Relaxed surfaces of Cu5Na3O6Li2F2 (P21/m)

Miller indices refer to the conventional cell with roughly a = 6.0 Å, b = 2.9 Å, c = 23.6 Å, beta = 87.9°. A slab's termination, or an adsorbate's site, needn't be the most stable one. Unless it was free, the lattice is the bulk crystal's, which may come from another functional.

A (001) slab with O added as an adsorbate (40 Cu, 16 F, 16 Li, 24 Na and 49 O atoms, net moment 1.1 μB), relaxed in r2SCAN with the first 112 atoms held:
145
Lattice="5.6925 0 0 0 11.8984 0 0 0 36.605" pbc="T T F"
F 0.712 0.278 6.162
F 3.558 0.278 6.162
Na 2.135 1.918 6.249
Na 4.981 1.918 6.249
F 0.712 6.228 6.162
F 3.558 6.228 6.162
Na 2.135 7.867 6.249
Na 4.981 7.867 6.249
F 0.712 3.571 6.469
F 3.558 3.571 6.469
Li 2.135 4.957 6.499
Li 4.981 4.957 6.499
F 0.712 9.52 6.469
F 3.558 9.52 6.469
Li 2.135 10.906 6.499
Li 4.981 10.906 6.499
Li 0.712 3.479 8.362
Li 3.558 3.479 8.362
Li 0.712 9.428 8.362
Li 3.558 9.428 8.362
O 2.135 5.058 8.633
O 4.981 5.058 8.633
O 2.135 11.007 8.633
O 4.981 11.007 8.633
Cu 0.712 0.491 8.653
Cu 3.558 0.491 8.653
O 2.135 1.871 8.667
O 4.981 1.871 8.667
Cu 0.712 6.44 8.653
Cu 3.558 6.44 8.653
O 2.135 7.82 8.667
O 4.981 7.82 8.667
Cu 2.135 1.981 10.51
Cu 4.981 1.981 10.51
Cu 2.135 4.933 10.471
Cu 4.981 4.933 10.471
Cu 2.135 7.931 10.51
Cu 4.981 7.931 10.51
Cu 2.135 10.883 10.471
Cu 4.981 10.883 10.471
O 2.135 2.154 12.347
O 4.981 2.154 12.347
O 2.135 4.76 12.295
O 4.981 4.76 12.295
O 2.135 8.104 12.347
O 4.981 8.104 12.347
O 2.135 10.709 12.295
O 4.981 10.709 12.295
Cu 0.712 3.46 12.366
Cu 3.558 3.46 12.366
Cu 0.712 9.409 12.366
Cu 3.558 9.409 12.366
Na 0.712 0.469 13.003
Na 3.558 0.469 13.003
Na 0.712 6.418 13.003
Na 3.558 6.418 13.003
O 0.712 0.357 15.29
O 3.558 0.357 15.29
O 0.712 6.306 15.29
O 3.558 6.306 15.29
Cu 2.135 5.128 15.6
Cu 4.981 5.128 15.6
Cu 2.135 11.077 15.6
Cu 4.981 11.077 15.6
Na 2.135 2.127 15.831
Na 4.981 2.127 15.831
Na 2.135 8.076 15.831
Na 4.981 8.076 15.831
O 0.712 3.959 15.911
O 3.558 3.959 15.911
O 0.712 9.908 15.911
O 3.558 9.908 15.911
O 2.135 1.99 18.193
O 4.981 1.99 18.193
O 2.135 7.939 18.193
O 4.981 7.939 18.193
Na 0.712 3.822 18.274
Na 3.558 3.822 18.274
Na 0.712 9.771 18.274
Na 3.558 9.771 18.274
Cu 0.712 0.821 18.505
Cu 3.558 0.821 18.505
Cu 0.712 6.771 18.505
Cu 3.558 6.771 18.505
O 2.135 5.592 18.815
O 4.981 5.592 18.815
O 2.135 11.542 18.815
O 4.981 11.542 18.815
Na 2.135 5.481 21.102
Na 4.981 5.481 21.102
Na 2.135 11.43 21.102
Na 4.981 11.43 21.102
Cu 2.135 2.489 21.739
Cu 4.981 2.489 21.739
Cu 2.135 8.439 21.739
Cu 4.981 8.439 21.739
O 0.712 1.189 21.81
O 3.558 1.189 21.81
O 0.712 3.795 21.758
O 3.558 3.795 21.758
O 0.712 7.138 21.81
O 3.558 7.138 21.81
O 0.712 9.744 21.758
O 3.558 9.744 21.758
Cu 0.712 1.016 23.634
Cu 3.558 1.016 23.634
Cu 0.712 3.968 23.595
Cu 3.558 3.968 23.595
Cu 0.712 6.965 23.634
Cu 3.558 6.965 23.634
Cu 0.712 9.917 23.595
Cu 3.558 9.917 23.595
O 0.693 0.729 25.417
O 3.576 0.729 25.417
O 0.691 4.224 25.394
O 3.578 4.224 25.394
Cu 2.135 5.495 25.509
Cu 4.981 5.513 25.498
O 0.709 6.87 25.483
O 3.56 6.87 25.483
O 0.709 9.99 25.454
O 3.561 9.99 25.454
Cu 4.981 11.342 25.455
Cu 2.135 11.36 25.501
Li 2.135 8.429 25.824
Li 4.981 8.419 25.806
Li 0.653 2.46 26.193
Li 3.616 2.46 26.193
F 2.135 2.528 27.207
F 4.981 2.465 27.592
Li 0.706 6.922 27.707
Li 3.563 6.922 27.707
F 4.981 8.334 27.685
F 2.135 8.361 27.695
F 2.135 5.687 27.998
Na 0.684 10.028 27.969
Na 3.586 10.028 27.969
F 4.981 5.639 28.06
F 2.135 11.62 28.062
Na 0.775 3.987 28.414
Na 3.494 3.987 28.414
Li 0.831 1.041 28.47
Li 3.438 1.041 28.47
F 4.981 11.697 28.475
O 2.135 2.299 29.453

A (001) slab (40 Cu, 16 F, 16 Li, 24 Na and 48 O atoms), relaxed in r2SCAN with the first 112 atoms held:
144
Lattice="5.6925 0 0 0 11.8984 0 0 0 36.605" pbc="T T F"
F 0.712 0.278 6.162
F 3.558 0.278 6.162
Na 2.135 1.918 6.249
Na 4.981 1.918 6.249
F 0.712 6.228 6.162
F 3.558 6.228 6.162
Na 2.135 7.867 6.249
Na 4.981 7.867 6.249
F 0.712 3.571 6.469
F 3.558 3.571 6.469
Li 2.135 4.957 6.499
Li 4.981 4.957 6.499
F 0.712 9.52 6.469
F 3.558 9.52 6.469
Li 2.135 10.906 6.499
Li 4.981 10.906 6.499
Li 0.712 3.479 8.362
Li 3.558 3.479 8.362
Li 0.712 9.428 8.362
Li 3.558 9.428 8.362
O 2.135 5.058 8.633
O 4.981 5.058 8.633
O 2.135 11.007 8.633
O 4.981 11.007 8.633
Cu 0.712 0.491 8.653
Cu 3.558 0.491 8.653
O 2.135 1.871 8.667
O 4.981 1.871 8.667
Cu 0.712 6.44 8.653
Cu 3.558 6.44 8.653
O 2.135 7.82 8.667
O 4.981 7.82 8.667
Cu 2.135 1.981 10.51
Cu 4.981 1.981 10.51
Cu 2.135 4.933 10.471
Cu 4.981 4.933 10.471
Cu 2.135 7.931 10.51
Cu 4.981 7.931 10.51
Cu 2.135 10.883 10.471
Cu 4.981 10.883 10.471
O 2.135 2.154 12.347
O 4.981 2.154 12.347
O 2.135 4.76 12.295
O 4.981 4.76 12.295
O 2.135 8.104 12.347
O 4.981 8.104 12.347
O 2.135 10.709 12.295
O 4.981 10.709 12.295
Cu 0.712 3.46 12.366
Cu 3.558 3.46 12.366
Cu 0.712 9.409 12.366
Cu 3.558 9.409 12.366
Na 0.712 0.469 13.003
Na 3.558 0.469 13.003
Na 0.712 6.418 13.003
Na 3.558 6.418 13.003
O 0.712 0.357 15.29
O 3.558 0.357 15.29
O 0.712 6.306 15.29
O 3.558 6.306 15.29
Cu 2.135 5.128 15.6
Cu 4.981 5.128 15.6
Cu 2.135 11.077 15.6
Cu 4.981 11.077 15.6
Na 2.135 2.127 15.831
Na 4.981 2.127 15.831
Na 2.135 8.076 15.831
Na 4.981 8.076 15.831
O 0.712 3.959 15.911
O 3.558 3.959 15.911
O 0.712 9.908 15.911
O 3.558 9.908 15.911
O 2.135 1.99 18.193
O 4.981 1.99 18.193
O 2.135 7.939 18.193
O 4.981 7.939 18.193
Na 0.712 3.822 18.274
Na 3.558 3.822 18.274
Na 0.712 9.771 18.274
Na 3.558 9.771 18.274
Cu 0.712 0.821 18.505
Cu 3.558 0.821 18.505
Cu 0.712 6.771 18.505
Cu 3.558 6.771 18.505
O 2.135 5.592 18.815
O 4.981 5.592 18.815
O 2.135 11.542 18.815
O 4.981 11.542 18.815
Na 2.135 5.481 21.102
Na 4.981 5.481 21.102
Na 2.135 11.43 21.102
Na 4.981 11.43 21.102
Cu 2.135 2.489 21.739
Cu 4.981 2.489 21.739
Cu 2.135 8.439 21.739
Cu 4.981 8.439 21.739
O 0.712 1.189 21.81
O 3.558 1.189 21.81
O 0.712 3.795 21.758
O 3.558 3.795 21.758
O 0.712 7.138 21.81
O 3.558 7.138 21.81
O 0.712 9.744 21.758
O 3.558 9.744 21.758
Cu 0.712 1.016 23.634
Cu 3.558 1.016 23.634
Cu 0.712 3.968 23.595
Cu 3.558 3.968 23.595
Cu 0.712 6.965 23.634
Cu 3.558 6.965 23.634
Cu 0.712 9.917 23.595
Cu 3.558 9.917 23.595
O 0.712 4.244 25.418
O 3.558 4.244 25.418
Cu 2.135 5.56 25.437
Cu 4.981 5.56 25.437
O 0.711 9.949 25.449
O 3.558 9.949 25.449
Cu 2.135 11.312 25.417
Cu 4.981 11.312 25.417
O 0.712 0.728 25.461
O 3.558 0.728 25.461
O 0.711 6.924 25.488
O 3.558 6.924 25.488
Li 2.135 8.425 25.76
Li 4.981 8.425 25.759
Li 0.711 2.495 25.97
Li 3.558 2.495 25.97
F 2.135 2.425 27.4
F 4.981 2.426 27.398
Li 0.712 0.857 27.602
Li 3.557 0.857 27.602
Li 0.712 6.99 27.651
Li 3.558 6.99 27.651
F 2.135 8.349 27.684
F 4.981 8.349 27.684
Na 0.712 4.129 27.865
Na 3.558 4.129 27.865
Na 0.711 9.979 27.881
Na 3.558 9.979 27.881
F 2.135 5.72 28.045
F 4.981 5.72 28.045
F 2.135 11.635 28.071
F 4.981 11.638 28.077

A (001) slab with O2H added as an adsorbate (40 Cu, 16 F, 1 H, 16 Li, 24 Na and 50 O atoms, net moment 0.1 μB), relaxed in r2SCAN with the first 112 atoms held:
147
Lattice="5.6925 0 0 0 11.8984 0 0 0 36.605" pbc="T T F"
F 0.712 0.278 6.162
F 3.558 0.278 6.162
Na 2.135 1.918 6.249
Na 4.981 1.918 6.249
F 0.712 6.228 6.162
F 3.558 6.228 6.162
Na 2.135 7.867 6.249
Na 4.981 7.867 6.249
F 0.712 3.571 6.469
F 3.558 3.571 6.469
Li 2.135 4.957 6.499
Li 4.981 4.957 6.499
F 0.712 9.52 6.469
F 3.558 9.52 6.469
Li 2.135 10.906 6.499
Li 4.981 10.906 6.499
Li 0.712 3.479 8.362
Li 3.558 3.479 8.362
Li 0.712 9.428 8.362
Li 3.558 9.428 8.362
O 2.135 5.058 8.633
O 4.981 5.058 8.633
O 2.135 11.007 8.633
O 4.981 11.007 8.633
Cu 0.712 0.491 8.653
Cu 3.558 0.491 8.653
O 2.135 1.871 8.667
O 4.981 1.871 8.667
Cu 0.712 6.44 8.653
Cu 3.558 6.44 8.653
O 2.135 7.82 8.667
O 4.981 7.82 8.667
Cu 2.135 1.981 10.51
Cu 4.981 1.981 10.51
Cu 2.135 4.933 10.471
Cu 4.981 4.933 10.471
Cu 2.135 7.931 10.51
Cu 4.981 7.931 10.51
Cu 2.135 10.883 10.471
Cu 4.981 10.883 10.471
O 2.135 2.154 12.347
O 4.981 2.154 12.347
O 2.135 4.76 12.295
O 4.981 4.76 12.295
O 2.135 8.104 12.347
O 4.981 8.104 12.347
O 2.135 10.709 12.295
O 4.981 10.709 12.295
Cu 0.712 3.46 12.366
Cu 3.558 3.46 12.366
Cu 0.712 9.409 12.366
Cu 3.558 9.409 12.366
Na 0.712 0.469 13.003
Na 3.558 0.469 13.003
Na 0.712 6.418 13.003
Na 3.558 6.418 13.003
O 0.712 0.357 15.29
O 3.558 0.357 15.29
O 0.712 6.306 15.29
O 3.558 6.306 15.29
Cu 2.135 5.128 15.6
Cu 4.981 5.128 15.6
Cu 2.135 11.077 15.6
Cu 4.981 11.077 15.6
Na 2.135 2.127 15.831
Na 4.981 2.127 15.831
Na 2.135 8.076 15.831
Na 4.981 8.076 15.831
O 0.712 3.959 15.911
O 3.558 3.959 15.911
O 0.712 9.908 15.911
O 3.558 9.908 15.911
O 2.135 1.99 18.193
O 4.981 1.99 18.193
O 2.135 7.939 18.193
O 4.981 7.939 18.193
Na 0.712 3.822 18.274
Na 3.558 3.822 18.274
Na 0.712 9.771 18.274
Na 3.558 9.771 18.274
Cu 0.712 0.821 18.505
Cu 3.558 0.821 18.505
Cu 0.712 6.771 18.505
Cu 3.558 6.771 18.505
O 2.135 5.592 18.815
O 4.981 5.592 18.815
O 2.135 11.542 18.815
O 4.981 11.542 18.815
Na 2.135 5.481 21.102
Na 4.981 5.481 21.102
Na 2.135 11.43 21.102
Na 4.981 11.43 21.102
Cu 2.135 2.489 21.739
Cu 4.981 2.489 21.739
Cu 2.135 8.439 21.739
Cu 4.981 8.439 21.739
O 0.712 1.189 21.81
O 3.558 1.189 21.81
O 0.712 3.795 21.758
O 3.558 3.795 21.758
O 0.712 7.138 21.81
O 3.558 7.138 21.81
O 0.712 9.744 21.758
O 3.558 9.744 21.758
Cu 0.712 1.016 23.634
Cu 3.558 1.016 23.634
Cu 0.712 3.968 23.595
Cu 3.558 3.968 23.595
Cu 0.712 6.965 23.634
Cu 3.558 6.965 23.634
Cu 0.712 9.917 23.595
Cu 3.558 9.917 23.595
O 0.701 0.73 25.421
O 3.57 0.73 25.416
O 0.69 4.23 25.393
O 3.56 4.214 25.399
Cu 2.13 5.5 25.505
Cu 4.972 5.511 25.499
O 0.708 6.872 25.482
O 3.555 6.87 25.482
O 0.716 9.991 25.453
O 3.565 9.99 25.452
Cu 4.984 11.346 25.465
Cu 2.139 11.357 25.492
Li 2.149 8.431 25.815
Li 4.999 8.425 25.807
Li 3.505 2.446 26.231
Li 0.599 2.48 26.16
F 2.024 2.498 27.294
F 4.942 2.459 27.531
Li 0.71 6.931 27.693
Li 3.562 6.927 27.7
F 5.017 8.344 27.683
F 2.172 8.358 27.688
Na 3.631 10.034 27.949
F 2.122 5.682 27.999
F 4.968 5.657 28.026
Na 0.758 10.025 27.989
F 2.214 11.647 28.123
Li 0.871 1.051 28.249
Na 0.718 4.008 28.35
Na 3.497 3.989 28.412
F 5.069 11.678 28.365
Li 3.606 1.017 28.53
O 1.491 2.24 29.843
O 2.979 2.284 29.873
H 1.306 2.046 30.767

A (001) slab with O2H added as an adsorbate (40 Cu, 16 F, 1 H, 16 Li, 24 Na and 50 O atoms, net moment 0.5 μB), relaxed in r2SCAN with the first 112 atoms held:
147
Lattice="5.6925 0 0 0 11.8984 0 0 0 36.605" pbc="T T F"
F 0.712 0.278 6.162
F 3.558 0.278 6.162
Na 2.135 1.918 6.249
Na 4.981 1.918 6.249
F 0.712 6.228 6.162
F 3.558 6.228 6.162
Na 2.135 7.867 6.249
Na 4.981 7.867 6.249
F 0.712 3.571 6.469
F 3.558 3.571 6.469
Li 2.135 4.957 6.499
Li 4.981 4.957 6.499
F 0.712 9.52 6.469
F 3.558 9.52 6.469
Li 2.135 10.906 6.499
Li 4.981 10.906 6.499
Li 0.712 3.479 8.362
Li 3.558 3.479 8.362
Li 0.712 9.428 8.362
Li 3.558 9.428 8.362
O 2.135 5.058 8.633
O 4.981 5.058 8.633
O 2.135 11.007 8.633
O 4.981 11.007 8.633
Cu 0.712 0.491 8.653
Cu 3.558 0.491 8.653
O 2.135 1.871 8.667
O 4.981 1.871 8.667
Cu 0.712 6.44 8.653
Cu 3.558 6.44 8.653
O 2.135 7.82 8.667
O 4.981 7.82 8.667
Cu 2.135 1.981 10.51
Cu 4.981 1.981 10.51
Cu 2.135 4.933 10.471
Cu 4.981 4.933 10.471
Cu 2.135 7.931 10.51
Cu 4.981 7.931 10.51
Cu 2.135 10.883 10.471
Cu 4.981 10.883 10.471
O 2.135 2.154 12.347
O 4.981 2.154 12.347
O 2.135 4.76 12.295
O 4.981 4.76 12.295
O 2.135 8.104 12.347
O 4.981 8.104 12.347
O 2.135 10.709 12.295
O 4.981 10.709 12.295
Cu 0.712 3.46 12.366
Cu 3.558 3.46 12.366
Cu 0.712 9.409 12.366
Cu 3.558 9.409 12.366
Na 0.712 0.469 13.003
Na 3.558 0.469 13.003
Na 0.712 6.418 13.003
Na 3.558 6.418 13.003
O 0.712 0.357 15.29
O 3.558 0.357 15.29
O 0.712 6.306 15.29
O 3.558 6.306 15.29
Cu 2.135 5.128 15.6
Cu 4.981 5.128 15.6
Cu 2.135 11.077 15.6
Cu 4.981 11.077 15.6
Na 2.135 2.127 15.831
Na 4.981 2.127 15.831
Na 2.135 8.076 15.831
Na 4.981 8.076 15.831
O 0.712 3.959 15.911
O 3.558 3.959 15.911
O 0.712 9.908 15.911
O 3.558 9.908 15.911
O 2.135 1.99 18.193
O 4.981 1.99 18.193
O 2.135 7.939 18.193
O 4.981 7.939 18.193
Na 0.712 3.822 18.274
Na 3.558 3.822 18.274
Na 0.712 9.771 18.274
Na 3.558 9.771 18.274
Cu 0.712 0.821 18.505
Cu 3.558 0.821 18.505
Cu 0.712 6.771 18.505
Cu 3.558 6.771 18.505
O 2.135 5.592 18.815
O 4.981 5.592 18.815
O 2.135 11.542 18.815
O 4.981 11.542 18.815
Na 2.135 5.481 21.102
Na 4.981 5.481 21.102
Na 2.135 11.43 21.102
Na 4.981 11.43 21.102
Cu 2.135 2.489 21.739
Cu 4.981 2.489 21.739
Cu 2.135 8.439 21.739
Cu 4.981 8.439 21.739
O 0.712 1.189 21.81
O 3.558 1.189 21.81
O 0.712 3.795 21.758
O 3.558 3.795 21.758
O 0.712 7.138 21.81
O 3.558 7.138 21.81
O 0.712 9.744 21.758
O 3.558 9.744 21.758
Cu 0.712 1.016 23.634
Cu 3.558 1.016 23.634
Cu 0.712 3.968 23.595
Cu 3.558 3.968 23.595
Cu 0.712 6.965 23.634
Cu 3.558 6.965 23.634
Cu 0.712 9.917 23.595
Cu 3.558 9.917 23.595
O 0.714 4.076 25.422
O 3.554 4.077 25.421
O 0.711 10.028 25.432
O 3.557 10.029 25.433
O 0.713 0.88 25.459
O 3.555 0.88 25.46
Cu 2.134 5.442 25.501
Cu 4.98 5.443 25.503
O 0.716 6.835 25.463
O 3.552 6.836 25.463
Cu 2.134 11.411 25.47
Cu 4.981 11.412 25.473
Li 2.134 2.572 25.839
Li 4.984 2.553 25.792
Li 2.134 8.408 25.759
Li 4.98 8.406 25.767
Li 3.564 1.019 27.631
F 4.978 2.359 27.6
Li 0.716 6.905 27.605
Li 3.551 6.904 27.605
F 2.134 8.31 27.635
F 4.98 8.321 27.641
Li 0.705 1.028 27.668
F 2.138 2.395 27.68
F 4.979 5.659 27.783
F 2.133 5.628 27.921
Na 0.713 9.969 27.878
Na 3.555 9.968 27.882
F 2.134 11.612 27.906
F 4.98 11.601 27.909
Na 0.665 3.99 28.282
Na 3.6 3.986 28.292
O 4.871 3.897 30.294
O 0.237 2.995 30.433
H 0.489 3.093 31.362

A (001) slab (40 Cu, 16 F, 16 Li, 24 Na and 48 O atoms), relaxed in r2SCAN with the first 112 atoms held:
144
Lattice="5.6925 0 0 0 11.8984 0 0 0 36.605" pbc="T T F"
F 0.712 0.278 6.162
F 3.558 0.278 6.162
Na 2.135 1.918 6.249
Na 4.981 1.918 6.249
F 0.712 6.228 6.162
F 3.558 6.228 6.162
Na 2.135 7.867 6.249
Na 4.981 7.867 6.249
F 0.712 3.571 6.469
F 3.558 3.571 6.469
Li 2.135 4.957 6.499
Li 4.981 4.957 6.499
F 0.712 9.52 6.469
F 3.558 9.52 6.469
Li 2.135 10.906 6.499
Li 4.981 10.906 6.499
Li 0.712 3.479 8.362
Li 3.558 3.479 8.362
Li 0.712 9.428 8.362
Li 3.558 9.428 8.362
O 2.135 5.058 8.633
O 4.981 5.058 8.633
O 2.135 11.007 8.633
O 4.981 11.007 8.633
Cu 0.712 0.491 8.653
Cu 3.558 0.491 8.653
O 2.135 1.871 8.667
O 4.981 1.871 8.667
Cu 0.712 6.44 8.653
Cu 3.558 6.44 8.653
O 2.135 7.82 8.667
O 4.981 7.82 8.667
Cu 2.135 1.981 10.51
Cu 4.981 1.981 10.51
Cu 2.135 4.933 10.471
Cu 4.981 4.933 10.471
Cu 2.135 7.931 10.51
Cu 4.981 7.931 10.51
Cu 2.135 10.883 10.471
Cu 4.981 10.883 10.471
O 2.135 2.154 12.347
O 4.981 2.154 12.347
O 2.135 4.76 12.295
O 4.981 4.76 12.295
O 2.135 8.104 12.347
O 4.981 8.104 12.347
O 2.135 10.709 12.295
O 4.981 10.709 12.295
Cu 0.712 3.46 12.366
Cu 3.558 3.46 12.366
Cu 0.712 9.409 12.366
Cu 3.558 9.409 12.366
Na 0.712 0.469 13.003
Na 3.558 0.469 13.003
Na 0.712 6.418 13.003
Na 3.558 6.418 13.003
O 0.712 0.357 15.29
O 3.558 0.357 15.29
O 0.712 6.306 15.29
O 3.558 6.306 15.29
Cu 2.135 5.128 15.6
Cu 4.981 5.128 15.6
Cu 2.135 11.077 15.6
Cu 4.981 11.077 15.6
Na 2.135 2.127 15.831
Na 4.981 2.127 15.831
Na 2.135 8.076 15.831
Na 4.981 8.076 15.831
O 0.712 3.959 15.911
O 3.558 3.959 15.911
O 0.712 9.908 15.911
O 3.558 9.908 15.911
O 2.135 1.99 18.193
O 4.981 1.99 18.193
O 2.135 7.939 18.193
O 4.981 7.939 18.193
Na 0.712 3.822 18.274
Na 3.558 3.822 18.274
Na 0.712 9.771 18.274
Na 3.558 9.771 18.274
Cu 0.712 0.821 18.505
Cu 3.558 0.821 18.505
Cu 0.712 6.771 18.505
Cu 3.558 6.771 18.505
O 2.135 5.592 18.815
O 4.981 5.592 18.815
O 2.135 11.542 18.815
O 4.981 11.542 18.815
Na 2.135 5.481 21.102
Na 4.981 5.481 21.102
Na 2.135 11.43 21.102
Na 4.981 11.43 21.102
Cu 2.135 2.489 21.739
Cu 4.981 2.489 21.739
Cu 2.135 8.439 21.739
Cu 4.981 8.439 21.739
O 0.712 1.189 21.81
O 3.558 1.189 21.81
O 0.712 3.795 21.758
O 3.558 3.795 21.758
O 0.712 7.138 21.81
O 3.558 7.138 21.81
O 0.712 9.744 21.758
O 3.558 9.744 21.758
Cu 0.712 1.016 23.634
Cu 3.558 1.016 23.634
Cu 0.712 3.968 23.595
Cu 3.558 3.968 23.595
Cu 0.712 6.965 23.634
Cu 3.558 6.965 23.634
Cu 0.712 9.917 23.595
Cu 3.558 9.917 23.595
O 0.711 4.076 25.437
O 3.558 4.077 25.437
O 0.711 10.026 25.438
O 3.558 10.026 25.438
O 0.712 0.889 25.472
O 3.557 0.89 25.472
Cu 2.135 5.457 25.452
Cu 4.981 5.457 25.454
O 0.712 6.838 25.472
O 3.558 6.838 25.472
Cu 2.135 11.407 25.451
Cu 4.981 11.407 25.452
Li 2.131 2.476 25.743
Li 4.978 2.475 25.744
Li 2.134 8.423 25.741
Li 4.98 8.423 25.742
Li 0.711 0.991 27.606
Li 3.558 0.991 27.605
F 2.135 2.377 27.638
F 4.981 2.377 27.637
Li 0.711 6.944 27.602
Li 3.557 6.943 27.602
F 2.135 8.324 27.637
F 4.981 8.325 27.636
Na 0.711 4.03 27.857
Na 3.557 4.03 27.857
F 2.134 5.669 27.941
F 4.981 5.669 27.939
Na 0.711 9.979 27.855
Na 3.558 9.979 27.856
F 2.134 11.619 27.945
F 4.981 11.62 27.945
